Relaxed structures from a DFT study of these cases:
- a 2-atom Zn cluster on bare TiN(111), ending in Ti
- a single Zn adatom on bare TiN(111), ending in Ti
- a 3-atom Zn cluster on bare TiN(111), ending in Ti
- a 4-atom Zn cluster on bare TiN(111), ending in Ti
- a 5-atom Zn cluster on bare TiN(111), ending in Ti
- a 6-atom Zn cluster on bare TiN(111), ending in Ti

They can include metastable forms and reference structures, such as a clean host or a free molecule. Learned potentials proposed many of the starting structures, and made any amorphous part.

A slab (N36O12Ti48Zn2, net moment 6.1 μB), relaxed in r2SCAN+rVV10 with the first 48 atoms held:
98
Lattice="10.3475 0 0 -5.1737 8.9612 0 0 0 26.7" pbc="T T F"
O 1.725 0 2
O 6.898 0 2
O -0.862 1.494 2
O 4.311 1.494 2
O 1.725 2.987 2
O 6.898 2.987 2
O -0.862 4.481 2
O 4.311 4.481 2
O -3.449 5.974 2
O 1.725 5.974 2
O -0.862 7.468 2
O 4.311 7.468 2
Ti 3.449 0 2.95
Ti 8.623 0 2.95
Ti 0.862 1.494 2.95
Ti 6.036 1.494 2.95
Ti -1.725 2.987 2.95
Ti 3.449 2.987 2.95
Ti 0.862 4.481 2.95
Ti 6.036 4.481 2.95
Ti -1.725 5.974 2.95
Ti 3.449 5.974 2.95
Ti -4.312 7.468 2.95
Ti 0.862 7.468 2.95
N 0 0 4.17
N 5.174 0 4.17
N 2.587 1.494 4.17
N 7.761 1.494 4.17
N 0 2.987 4.17
N 5.174 2.987 4.17
N -2.587 4.481 4.17
N 2.587 4.481 4.17
N 0 5.974 4.17
N 5.174 5.974 4.17
N -2.587 7.468 4.17
N 2.587 7.468 4.17
Ti 1.725 0 5.389
Ti 6.898 0 5.389
Ti -0.862 1.494 5.389
Ti 4.311 1.494 5.389
Ti 1.725 2.987 5.389
Ti 6.898 2.987 5.389
Ti -0.862 4.481 5.389
Ti 4.311 4.481 5.389
Ti -3.449 5.974 5.389
Ti 1.725 5.974 5.389
Ti -0.862 7.468 5.389
Ti 4.311 7.468 5.389
N 3.447 0 6.63
N 8.622 0.003 6.622
N 0.865 1.496 6.626
N 6.034 1.495 6.63
N -1.724 2.99 6.63
N 3.452 2.986 6.63
N 0.864 4.483 6.63
N 6.038 4.478 6.63
N -1.725 5.972 6.63
N 3.451 5.974 6.625
N 0.859 7.467 6.626
N 6.036 7.465 6.624
Ti 2.588 1.496 7.865
Ti 7.759 1.496 7.863
Ti 0.005 2.992 7.865
Ti 5.174 2.987 7.876
Ti -2.587 4.481 7.876
Ti 2.588 4.478 7.868
Ti -0.003 5.975 7.865
Ti 5.177 5.969 7.861
Ti -2.585 7.465 7.868
Ti 2.59 7.47 7.853
Ti -0.007 8.959 7.865
Ti 5.171 8.959 7.853
N 6.891 0.001 9.065
N -0.859 1.5 9.064
N 4.314 1.492 9.097
N 1.73 2.996 9.085
N 6.898 2.988 9.096
N -0.862 4.478 9.097
N 4.313 4.475 9.083
N -3.445 5.97 9.083
N 1.727 5.973 9.082
N -0.873 7.468 9.086
N 4.313 7.466 9.072
N -3.449 8.958 9.082
Ti 8.615 0.015 10.197
Ti 0.854 1.492 10.185
Ti 6.048 1.475 10.228
Ti 3.445 2.991 10.221
Ti 8.633 2.967 10.228
Ti 0.874 4.489 10.225
Ti 6.031 4.49 10.219
Ti -1.726 5.979 10.221
Ti 3.458 5.98 10.199
Ti 0.868 7.475 10.185
Ti 6.027 7.463 10.199
Ti -1.738 8.955 10.225
Zn 10.188 0.046 12.207
Zn 2.627 7.63 12.208

A slab (N36O12Ti48Zn2, net moment 5.1 μB), relaxed in RPBE with the first 48 atoms held:
98
Lattice="10.3475 0 0 -5.1737 8.9612 0 0 0 26.7" pbc="T T F"
O 1.725 0 2
O 6.898 0 2
O -0.862 1.494 2
O 4.311 1.494 2
O 1.725 2.987 2
O 6.898 2.987 2
O -0.862 4.481 2
O 4.311 4.481 2
O -3.449 5.974 2
O 1.725 5.974 2
O -0.862 7.468 2
O 4.311 7.468 2
Ti 3.449 0 2.95
Ti 8.623 0 2.95
Ti 0.862 1.494 2.95
Ti 6.036 1.494 2.95
Ti -1.725 2.987 2.95
Ti 3.449 2.987 2.95
Ti 0.862 4.481 2.95
Ti 6.036 4.481 2.95
Ti -1.725 5.974 2.95
Ti 3.449 5.974 2.95
Ti -4.312 7.468 2.95
Ti 0.862 7.468 2.95
N 0 0 4.17
N 5.174 0 4.17
N 2.587 1.494 4.17
N 7.761 1.494 4.17
N 0 2.987 4.17
N 5.174 2.987 4.17
N -2.587 4.481 4.17
N 2.587 4.481 4.17
N 0 5.974 4.17
N 5.174 5.974 4.17
N -2.587 7.468 4.17
N 2.587 7.468 4.17
Ti 1.725 0 5.389
Ti 6.898 0 5.389
Ti -0.862 1.494 5.389
Ti 4.311 1.494 5.389
Ti 1.725 2.987 5.389
Ti 6.898 2.987 5.389
Ti -0.862 4.481 5.389
Ti 4.311 4.481 5.389
Ti -3.449 5.974 5.389
Ti 1.725 5.974 5.389
Ti -0.862 7.468 5.389
Ti 4.311 7.468 5.389
N 3.446 0 6.662
N 8.622 0.003 6.657
N 0.864 1.497 6.659
N 6.035 1.494 6.663
N -1.724 2.989 6.663
N 3.452 2.986 6.663
N 0.864 4.483 6.662
N 6.038 4.478 6.664
N -1.726 5.971 6.663
N 3.451 5.973 6.658
N 0.859 7.468 6.659
N 6.036 7.466 6.658
Ti 2.587 1.498 7.919
Ti 7.76 1.494 7.92
Ti 0.007 2.993 7.92
Ti 5.175 2.986 7.93
Ti -2.586 4.479 7.93
Ti 2.589 4.478 7.921
Ti -0.004 5.976 7.919
Ti 5.177 5.969 7.917
Ti -2.586 7.465 7.921
Ti 2.59 7.471 7.911
Ti -0.008 8.958 7.919
Ti 5.169 8.96 7.911
N 6.893 0.001 9.149
N -0.861 1.499 9.149
N 4.313 1.492 9.177
N 1.731 2.999 9.166
N 6.899 2.986 9.177
N -0.862 4.479 9.177
N 4.314 4.475 9.164
N -3.445 5.969 9.164
N 1.726 5.973 9.158
N -0.876 7.468 9.166
N 4.313 7.465 9.155
N -3.449 8.959 9.158
Ti 8.618 0.009 10.306
Ti 0.858 1.498 10.277
Ti 6.045 1.478 10.319
Ti -1.716 2.971 10.319
Ti 3.448 2.99 10.309
Ti 0.874 4.493 10.315
Ti 6.035 4.482 10.311
Ti -1.726 5.976 10.31
Ti 3.455 5.978 10.295
Ti 0.861 7.474 10.277
Ti 6.03 7.465 10.295
Ti -1.741 8.957 10.314
Zn 10.237 0.08 12.393
Zn 2.573 7.603 12.393

A slab (N36O12Ti48Zn2, net moment 7 μB), relaxed in r2SCAN+rVV10 with the first 48 atoms held:
98
Lattice="10.3475 0 0 -5.1737 8.9612 0 0 0 26.7" pbc="T T F"
O 1.725 0 2
O 6.898 0 2
O -0.862 1.494 2
O 4.311 1.494 2
O 1.725 2.987 2
O 6.898 2.987 2
O -0.862 4.481 2
O 4.311 4.481 2
O -3.449 5.974 2
O 1.725 5.974 2
O -0.862 7.468 2
O 4.311 7.468 2
Ti 3.449 0 2.95
Ti 8.623 0 2.95
Ti 0.862 1.494 2.95
Ti 6.036 1.494 2.95
Ti -1.725 2.987 2.95
Ti 3.449 2.987 2.95
Ti 0.862 4.481 2.95
Ti 6.036 4.481 2.95
Ti -1.725 5.974 2.95
Ti 3.449 5.974 2.95
Ti -4.312 7.468 2.95
Ti 0.862 7.468 2.95
N 0 0 4.17
N 5.174 0 4.17
N 2.587 1.494 4.17
N 7.761 1.494 4.17
N 0 2.987 4.17
N 5.174 2.987 4.17
N -2.587 4.481 4.17
N 2.587 4.481 4.17
N 0 5.974 4.17
N 5.174 5.974 4.17
N -2.587 7.468 4.17
N 2.587 7.468 4.17
Ti 1.725 0 5.389
Ti 6.898 0 5.389
Ti -0.862 1.494 5.389
Ti 4.311 1.494 5.389
Ti 1.725 2.987 5.389
Ti 6.898 2.987 5.389
Ti -0.862 4.481 5.389
Ti 4.311 4.481 5.389
Ti -3.449 5.974 5.389
Ti 1.725 5.974 5.389
Ti -0.862 7.468 5.389
Ti 4.311 7.468 5.389
N 3.446 0.001 6.63
N 8.625 0.003 6.625
N 0.865 1.496 6.63
N 6.036 1.493 6.628
N -1.724 2.99 6.63
N 3.45 2.984 6.63
N 0.862 4.481 6.628
N 6.039 4.478 6.63
N -1.728 5.973 6.63
N 3.451 5.971 6.625
N -4.311 7.468 6.628
N 0.859 7.468 6.625
Ti 0.001 0.003 7.863
Ti 5.17 0 7.863
Ti 2.587 1.494 7.873
Ti 7.763 1.496 7.863
Ti 0 2.986 7.874
Ti 5.173 2.988 7.874
Ti -2.587 4.481 7.874
Ti 2.588 4.478 7.862
Ti -0.004 5.974 7.863
Ti 5.176 5.971 7.862
Ti -2.586 7.467 7.874
Ti 2.587 7.469 7.854
N 1.725 0 9.091
N 6.898 0.001 9.075
N -0.857 1.503 9.076
N 4.312 1.494 9.092
N 1.724 2.987 9.092
N 6.898 2.987 9.092
N -0.863 4.48 9.092
N 4.317 4.471 9.075
N -3.449 5.974 9.092
N 1.723 5.972 9.074
N -0.873 7.468 9.076
N 4.314 7.468 9.073
Ti 8.628 0.008 10.181
Ti 0.854 1.493 10.218
Ti 6.044 1.481 10.221
Ti -1.721 2.98 10.219
Ti 3.453 2.994 10.219
Ti 0.869 4.492 10.222
Ti 6.028 4.481 10.22
Ti -1.721 5.981 10.219
Ti 3.454 5.966 10.175
Ti 0.854 7.467 10.18
Ti 6.022 7.469 10.221
Ti -1.721 8.955 10.219
Zn 2.593 7.457 12.178
Zn 2.598 7.806 14.598

A slab (N36O12Ti48Zn2, net moment 6.3 μB), relaxed in RPBE with the first 48 atoms held:
98
Lattice="10.3475 0 0 -5.1737 8.9612 0 0 0 26.7" pbc="T T F"
O 1.725 0 2
O 6.898 0 2
O -0.862 1.494 2
O 4.311 1.494 2
O 1.725 2.987 2
O 6.898 2.987 2
O -0.862 4.481 2
O 4.311 4.481 2
O -3.449 5.974 2
O 1.725 5.974 2
O -0.862 7.468 2
O 4.311 7.468 2
Ti 3.449 0 2.95
Ti 8.623 0 2.95
Ti 0.862 1.494 2.95
Ti 6.036 1.494 2.95
Ti -1.725 2.987 2.95
Ti 3.449 2.987 2.95
Ti 0.862 4.481 2.95
Ti 6.036 4.481 2.95
Ti -1.725 5.974 2.95
Ti 3.449 5.974 2.95
Ti -4.312 7.468 2.95
Ti 0.862 7.468 2.95
N 0 0 4.17
N 5.174 0 4.17
N 2.587 1.494 4.17
N 7.761 1.494 4.17
N 0 2.987 4.17
N 5.174 2.987 4.17
N -2.587 4.481 4.17
N 2.587 4.481 4.17
N 0 5.974 4.17
N 5.174 5.974 4.17
N -2.587 7.468 4.17
N 2.587 7.468 4.17
Ti 1.725 0 5.389
Ti 6.898 0 5.389
Ti -0.862 1.494 5.389
Ti 4.311 1.494 5.389
Ti 1.725 2.987 5.389
Ti 6.898 2.987 5.389
Ti -0.862 4.481 5.389
Ti 4.311 4.481 5.389
Ti -3.449 5.974 5.389
Ti 1.725 5.974 5.389
Ti -0.862 7.468 5.389
Ti 4.311 7.468 5.389
N 3.446 0 6.663
N 8.624 0.003 6.658
N 0.864 1.496 6.663
N 6.036 1.494 6.663
N -1.724 2.99 6.663
N 3.45 2.985 6.663
N 0.863 4.481 6.662
N 6.038 4.479 6.663
N -1.727 5.974 6.663
N 3.45 5.972 6.658
N -4.312 7.467 6.662
N 0.859 7.468 6.658
Ti 0 0.003 7.918
Ti 2.587 1.493 7.927
Ti 7.764 1.496 7.917
Ti 0 2.988 7.926
Ti 5.173 2.989 7.927
Ti -2.587 4.48 7.927
Ti 2.59 4.48 7.918
Ti -0.002 5.975 7.918
Ti 5.173 5.97 7.918
Ti -2.587 7.468 7.926
Ti 2.587 7.468 7.911
Ti -0.004 8.959 7.917
N 6.896 0.002 9.151
N -0.856 1.504 9.157
N 4.313 1.494 9.171
N 1.723 2.988 9.171
N 6.897 2.986 9.171
N -0.861 4.479 9.171
N 4.316 4.473 9.162
N -3.449 5.975 9.171
N 1.724 5.973 9.153
N -0.873 7.467 9.158
N 4.313 7.467 9.152
N -3.449 8.959 9.171
Ti 8.627 0.007 10.277
Ti 0.859 1.494 10.307
Ti 6.044 1.479 10.31
Ti -1.722 2.984 10.307
Ti 3.45 2.989 10.308
Ti 0.87 4.494 10.312
Ti 6.034 4.481 10.308
Ti -1.724 5.976 10.307
Ti 3.451 5.972 10.283
Ti 0.856 7.467 10.278
Ti 6.021 7.467 10.312
Ti -1.724 8.958 10.307
Zn 2.588 7.487 12.385
Zn 2.625 7.689 14.978

A slab (N36O12Ti48Zn3, net moment 2.1 μB), relaxed in PBEsol with the first 48 atoms held:
99
Lattice="10.3475 0 0 -5.1737 8.9612 0 0 0 26.7" pbc="T T F"
O 1.725 0 2
O 6.898 0 2
O -0.862 1.494 2
O 4.311 1.494 2
O 1.725 2.987 2
O 6.898 2.987 2
O -0.862 4.481 2
O 4.311 4.481 2
O -3.449 5.974 2
O 1.725 5.974 2
O -0.862 7.468 2
O 4.311 7.468 2
Ti 3.449 0 2.95
Ti 8.623 0 2.95
Ti 0.862 1.494 2.95
Ti 6.036 1.494 2.95
Ti -1.725 2.987 2.95
Ti 3.449 2.987 2.95
Ti 0.862 4.481 2.95
Ti 6.036 4.481 2.95
Ti -1.725 5.974 2.95
Ti 3.449 5.974 2.95
Ti -4.312 7.468 2.95
Ti 0.862 7.468 2.95
N 0 0 4.17
N 5.174 0 4.17
N 2.587 1.494 4.17
N 7.761 1.494 4.17
N 0 2.987 4.17
N 5.174 2.987 4.17
N -2.587 4.481 4.17
N 2.587 4.481 4.17
N 0 5.974 4.17
N 5.174 5.974 4.17
N -2.587 7.468 4.17
N 2.587 7.468 4.17
Ti 1.725 0 5.389
Ti 6.898 0 5.389
Ti -0.862 1.494 5.389
Ti 4.311 1.494 5.389
Ti 1.725 2.987 5.389
Ti 6.898 2.987 5.389
Ti -0.862 4.481 5.389
Ti 4.311 4.481 5.389
Ti -3.449 5.974 5.389
Ti 1.725 5.974 5.389
Ti -0.862 7.468 5.389
Ti 4.311 7.468 5.389
N 3.454 0.008 6.609
N 0.867 1.495 6.613
N 6.041 1.495 6.613
N -1.72 2.983 6.609
N 3.448 2.992 6.613
N 0.861 4.48 6.613
N 6.036 4.481 6.604
N -1.721 5.976 6.606
N 3.443 5.976 6.61
N -4.312 7.472 6.606
N 0.861 7.472 6.613
N 3.449 8.96 6.613
Ti -0.003 0.005 7.837
Ti 5.177 0.009 7.846
Ti 2.593 1.501 7.846
Ti 7.767 1.488 7.845
Ti 0.002 2.98 7.846
Ti 5.172 2.983 7.833
Ti -2.586 4.48 7.826
Ti 2.579 4.484 7.846
Ti 0.006 5.975 7.837
Ti 5.172 5.975 7.826
Ti -2.585 7.47 7.825
Ti 2.579 7.466 7.846
N -3.447 5.977 9.044
N 1.73 0.013 9.053
N 6.899 0.003 9.085
N -0.853 1.482 9.083
N 4.321 1.51 9.082
N 1.727 2.989 9.085
N 6.904 2.98 9.054
N -0.854 4.475 9.055
N 4.303 4.482 9.054
N 1.71 5.977 9.083
N -0.854 7.479 9.053
N 4.303 7.472 9.055
Ti -1.726 3.002 10.148
Ti 6.035 4.48 10.125
Ti -1.715 5.979 10.126
Ti 3.463 5.98 10.148
Ti -4.312 7.479 10.126
Ti -1.729 8.953 10.145
Ti 0.875 1.49 10.165
Ti 6.047 1.513 10.165
Ti 3.46 3.007 10.165
Ti 0.853 4.482 10.164
Ti 0.853 7.478 10.165
Ti 3.455 8.954 10.164
Zn 7.687 4.605 12.181
Zn 5.318 5.973 12.181
Zn -2.648 7.362 12.18

A slab (N36O12Ti48Zn3, net moment 3.5 μB), relaxed in PBEsol with the first 48 atoms held:
99
Lattice="10.3475 0 0 -5.1737 8.9612 0 0 0 26.7" pbc="T T F"
O 1.725 0 2
O 6.898 0 2
O -0.862 1.494 2
O 4.311 1.494 2
O 1.725 2.987 2
O 6.898 2.987 2
O -0.862 4.481 2
O 4.311 4.481 2
O -3.449 5.974 2
O 1.725 5.974 2
O -0.862 7.468 2
O 4.311 7.468 2
Ti 3.449 0 2.95
Ti 8.623 0 2.95
Ti 0.862 1.494 2.95
Ti 6.036 1.494 2.95
Ti -1.725 2.987 2.95
Ti 3.449 2.987 2.95
Ti 0.862 4.481 2.95
Ti 6.036 4.481 2.95
Ti -1.725 5.974 2.95
Ti 3.449 5.974 2.95
Ti -4.312 7.468 2.95
Ti 0.862 7.468 2.95
N 0 0 4.17
N 5.174 0 4.17
N 2.587 1.494 4.17
N 7.761 1.494 4.17
N 0 2.987 4.17
N 5.174 2.987 4.17
N -2.587 4.481 4.17
N 2.587 4.481 4.17
N 0 5.974 4.17
N 5.174 5.974 4.17
N -2.587 7.468 4.17
N 2.587 7.468 4.17
Ti 1.725 0 5.389
Ti 6.898 0 5.389
Ti -0.862 1.494 5.389
Ti 4.311 1.494 5.389
Ti 1.725 2.987 5.389
Ti 6.898 2.987 5.389
Ti -0.862 4.481 5.389
Ti 4.311 4.481 5.389
Ti -3.449 5.974 5.389
Ti 1.725 5.974 5.389
Ti -0.862 7.468 5.389
Ti 4.311 7.468 5.389
N 3.453 0 6.614
N 8.626 0 6.614
N 0.865 1.489 6.611
N 6.034 1.497 6.614
N 3.447 2.984 6.614
N 8.622 2.985 6.606
N 0.864 4.481 6.606
N 6.031 4.481 6.611
N -1.725 5.976 6.606
N 3.448 5.977 6.614
N 0.865 7.472 6.611
N 6.034 7.465 6.614
Ti 5.18 0.005 7.846
Ti 2.587 1.486 7.846
Ti 7.757 1.487 7.837
Ti 0 2.987 7.828
Ti 5.167 2.99 7.846
Ti -2.587 4.481 7.828
Ti 2.593 4.481 7.836
Ti 0 5.974 7.828
Ti 5.167 5.971 7.846
Ti -2.59 7.474 7.836
Ti 2.587 7.476 7.846
Ti -5.168 8.957 7.846
N -0.862 4.481 9.04
N 6.905 0.012 9.078
N 4.312 1.494 9.08
N 9.487 1.484 9.051
N 1.731 2.981 9.051
N 6.889 2.985 9.05
N 4.297 4.481 9.078
N 1.731 5.981 9.05
N 6.889 5.977 9.05
N -0.86 7.477 9.05
N 4.311 7.468 9.08
N -3.442 8.949 9.078
Ti 0.854 1.507 10.146
Ti 8.619 2.982 10.124
Ti 0.868 4.481 10.124
Ti 6.052 4.48 10.146
Ti -1.728 5.979 10.124
Ti 0.855 7.455 10.146
Ti 8.63 0.009 10.164
Ti 6.04 1.504 10.164
Ti 3.437 2.986 10.164
Ti 3.436 5.975 10.164
Ti 6.041 7.456 10.164
Ti -1.718 8.951 10.164
Zn -0.077 3.118 12.184
Zn -2.435 4.48 12.185
Zn -0.076 5.842 12.185

A slab (N36O12Ti48Zn3, net moment 2.6 μB), relaxed in PBEsol with the first 48 atoms held:
99
Lattice="10.3475 0 0 -5.1737 8.9612 0 0 0 26.7" pbc="T T F"
O 1.725 0 2
O 6.898 0 2
O -0.862 1.494 2
O 4.311 1.494 2
O 1.725 2.987 2
O 6.898 2.987 2
O -0.862 4.481 2
O 4.311 4.481 2
O -3.449 5.974 2
O 1.725 5.974 2
O -0.862 7.468 2
O 4.311 7.468 2
Ti 3.449 0 2.95
Ti 8.623 0 2.95
Ti 0.862 1.494 2.95
Ti 6.036 1.494 2.95
Ti -1.725 2.987 2.95
Ti 3.449 2.987 2.95
Ti 0.862 4.481 2.95
Ti 6.036 4.481 2.95
Ti -1.725 5.974 2.95
Ti 3.449 5.974 2.95
Ti -4.312 7.468 2.95
Ti 0.862 7.468 2.95
N 0 0 4.17
N 5.174 0 4.17
N 2.587 1.494 4.17
N 7.761 1.494 4.17
N 0 2.987 4.17
N 5.174 2.987 4.17
N -2.587 4.481 4.17
N 2.587 4.481 4.17
N 0 5.974 4.17
N 5.174 5.974 4.17
N -2.587 7.468 4.17
N 2.587 7.468 4.17
Ti 1.725 0 5.389
Ti 6.898 0 5.389
Ti -0.862 1.494 5.389
Ti 4.311 1.494 5.389
Ti 1.725 2.987 5.389
Ti 6.898 2.987 5.389
Ti -0.862 4.481 5.389
Ti 4.311 4.481 5.389
Ti -3.449 5.974 5.389
Ti 1.725 5.974 5.389
Ti -0.862 7.468 5.389
Ti 4.311 7.468 5.389
N 0.858 1.489 6.611
N 6.032 1.496 6.609
N -1.725 2.991 6.608
N 3.445 2.985 6.614
N 0.866 4.481 6.612
N 6.034 4.484 6.615
N -1.721 5.977 6.614
N 3.453 5.972 6.615
N 0.868 7.469 6.61
N 6.036 7.462 6.615
N -1.727 8.958 6.612
N 3.45 8.959 6.61
Ti 5.175 0 7.828
Ti 2.577 1.482 7.838
Ti 7.76 1.494 7.824
Ti -0.001 2.986 7.828
Ti 5.163 2.991 7.839
Ti -2.586 4.492 7.839
Ti 2.589 4.482 7.846
Ti 0.014 5.977 7.838
Ti -2.59 7.466 7.846
Ti 2.592 7.462 7.841
Ti 5.175 8.953 7.841
Ti 5.176 5.97 7.854
N 4.297 1.495 9.049
N 6.891 3 9.026
N -0.856 4.493 9.049
N 9.484 1.487 9.052
N 1.725 2.983 9.062
N 4.312 4.474 9.087
N -3.444 5.971 9.088
N 1.738 5.977 9.067
N -0.859 7.465 9.062
N 4.313 7.465 9.076
N -3.459 8.951 9.067
N 1.73 8.958 9.052
Ti 3.456 0.003 10.138
Ti 0.85 1.49 10.147
Ti 6.043 1.512 10.124
Ti 8.603 2.991 10.125
Ti 0.856 4.476 10.138
Ti 0.872 7.476 10.147
Ti 8.613 0.017 10.169
Ti 3.438 2.966 10.175
Ti 6.045 4.465 10.171
Ti -1.7 5.974 10.174
Ti 3.448 5.973 10.159
Ti -4.31 7.469 10.159
Zn 5.248 0.191 12.135
Zn -0.2 3.017 12.136
Zn 7.606 1.758 12.174

A slab (N36O12Ti48Zn3, net moment 4.4 μB), relaxed in r2SCAN+rVV10 with the first 48 atoms held:
99
Lattice="10.3475 0 0 -5.1737 8.9612 0 0 0 26.7" pbc="T T F"
O 1.725 0 2
O 6.898 0 2
O -0.862 1.494 2
O 4.311 1.494 2
O 1.725 2.987 2
O 6.898 2.987 2
O -0.862 4.481 2
O 4.311 4.481 2
O -3.449 5.974 2
O 1.725 5.974 2
O -0.862 7.468 2
O 4.311 7.468 2
Ti 3.449 0 2.95
Ti 8.623 0 2.95
Ti 0.862 1.494 2.95
Ti 6.036 1.494 2.95
Ti -1.725 2.987 2.95
Ti 3.449 2.987 2.95
Ti 0.862 4.481 2.95
Ti 6.036 4.481 2.95
Ti -1.725 5.974 2.95
Ti 3.449 5.974 2.95
Ti -4.312 7.468 2.95
Ti 0.862 7.468 2.95
N 0 0 4.17
N 5.174 0 4.17
N 2.587 1.494 4.17
N 7.761 1.494 4.17
N 0 2.987 4.17
N 5.174 2.987 4.17
N -2.587 4.481 4.17
N 2.587 4.481 4.17
N 0 5.974 4.17
N 5.174 5.974 4.17
N -2.587 7.468 4.17
N 2.587 7.468 4.17
Ti 1.725 0 5.389
Ti 6.898 0 5.389
Ti -0.862 1.494 5.389
Ti 4.311 1.494 5.389
Ti 1.725 2.987 5.389
Ti 6.898 2.987 5.389
Ti -0.862 4.481 5.389
Ti 4.311 4.481 5.389
Ti -3.449 5.974 5.389
Ti 1.725 5.974 5.389
Ti -0.862 7.468 5.389
Ti 4.311 7.468 5.389
N 0.86 1.49 6.624
N 6.034 1.495 6.621
N -1.725 2.99 6.621
N 3.446 2.987 6.629
N 0.865 4.481 6.625
N 6.034 4.485 6.631
N -1.723 5.977 6.629
N 3.453 5.973 6.632
N 0.866 7.468 6.624
N 6.036 7.464 6.632
N -1.727 8.959 6.625
N 3.451 8.959 6.625
Ti 5.176 0.001 7.853
Ti 2.581 1.487 7.862
Ti 7.762 1.491 7.852
Ti -0.002 2.985 7.853
Ti 5.166 2.99 7.864
Ti -2.586 4.488 7.864
Ti 2.587 4.484 7.872
Ti 0.009 5.977 7.862
Ti 5.175 5.973 7.882
Ti -2.59 7.47 7.872
Ti 2.588 7.462 7.869
Ti -5.169 8.957 7.87
N 6.893 2.996 9.046
N 4.301 1.496 9.069
N 9.487 1.486 9.077
N 1.726 2.986 9.089
N -0.859 4.491 9.068
N 4.312 4.477 9.104
N -3.447 5.972 9.104
N 1.731 5.975 9.086
N -0.862 7.465 9.088
N 4.312 7.468 9.094
N -3.453 8.956 9.086
N 1.73 8.957 9.078
Ti 3.459 0.011 10.192
Ti 8.615 0.013 10.229
Ti 0.853 1.488 10.201
Ti 6.045 1.514 10.18
Ti 3.444 2.964 10.236
Ti 8.601 2.99 10.179
Ti 0.848 4.478 10.191
Ti 6.05 4.456 10.235
Ti -1.702 5.968 10.236
Ti 3.439 5.976 10.225
Ti -4.308 7.477 10.225
Ti 0.871 7.473 10.201
Zn 5.266 0.21 12.198
Zn 7.589 1.791 12.244
Zn -0.228 3.012 12.197

A slab (N36O12Ti48Zn3, net moment 3.6 μB), relaxed in RPBE with the first 48 atoms held:
99
Lattice="10.3475 0 0 -5.1737 8.9612 0 0 0 26.7" pbc="T T F"
O 1.725 0 2
O 6.898 0 2
O -0.862 1.494 2
O 4.311 1.494 2
O 1.725 2.987 2
O 6.898 2.987 2
O -0.862 4.481 2
O 4.311 4.481 2
O -3.449 5.974 2
O 1.725 5.974 2
O -0.862 7.468 2
O 4.311 7.468 2
Ti 3.449 0 2.95
Ti 8.623 0 2.95
Ti 0.862 1.494 2.95
Ti 6.036 1.494 2.95
Ti -1.725 2.987 2.95
Ti 3.449 2.987 2.95
Ti 0.862 4.481 2.95
Ti 6.036 4.481 2.95
Ti -1.725 5.974 2.95
Ti 3.449 5.974 2.95
Ti -4.312 7.468 2.95
Ti 0.862 7.468 2.95
N 0 0 4.17
N 5.174 0 4.17
N 2.587 1.494 4.17
N 7.761 1.494 4.17
N 0 2.987 4.17
N 5.174 2.987 4.17
N -2.587 4.481 4.17
N 2.587 4.481 4.17
N 0 5.974 4.17
N 5.174 5.974 4.17
N -2.587 7.468 4.17
N 2.587 7.468 4.17
Ti 1.725 0 5.389
Ti 6.898 0 5.389
Ti -0.862 1.494 5.389
Ti 4.311 1.494 5.389
Ti 1.725 2.987 5.389
Ti 6.898 2.987 5.389
Ti -0.862 4.481 5.389
Ti 4.311 4.481 5.389
Ti -3.449 5.974 5.389
Ti 1.725 5.974 5.389
Ti -0.862 7.468 5.389
Ti 4.311 7.468 5.389
N 8.623 -0.001 6.658
N 0.86 1.491 6.658
N 6.034 1.496 6.657
N -1.725 2.99 6.657
N 3.447 2.987 6.662
N 0.865 4.481 6.659
N 6.034 4.484 6.665
N -1.723 5.976 6.662
N 3.453 5.973 6.665
N 0.866 7.469 6.658
N 6.035 7.464 6.665
N -1.727 8.959 6.659
Ti 5.176 0.003 7.91
Ti 2.579 1.486 7.915
Ti 7.761 1.494 7.913
Ti -0.003 2.986 7.909
Ti 5.166 2.988 7.921
Ti -2.583 4.487 7.921
Ti 2.588 4.484 7.923
Ti 0.01 5.977 7.915
Ti 5.176 5.97 7.935
Ti -2.591 7.468 7.923
Ti 2.589 7.463 7.923
Ti -5.171 8.957 7.923
N 6.894 2.994 9.135
N 4.301 1.495 9.152
N 9.486 1.488 9.159
N 1.726 2.985 9.163
N -0.858 4.49 9.152
N 4.313 4.476 9.184
N -3.446 5.971 9.184
N 1.734 5.978 9.163
N -0.861 7.465 9.163
N 4.312 7.467 9.174
N -3.457 8.956 9.164
N 1.729 8.958 9.159
Ti 3.45 0.005 10.28
Ti 8.615 0.013 10.321
Ti 0.854 1.49 10.297
Ti 6.04 1.51 10.29
Ti 3.442 2.969 10.326
Ti 8.607 2.992 10.29
Ti 0.858 4.482 10.28
Ti 6.047 4.462 10.326
Ti -1.705 5.972 10.326
Ti 3.444 5.974 10.313
Ti -4.309 7.472 10.313
Ti 0.87 7.473 10.297
Zn 5.201 0.193 12.384
Zn 7.575 1.815 12.44
Zn -0.18 3.061 12.383
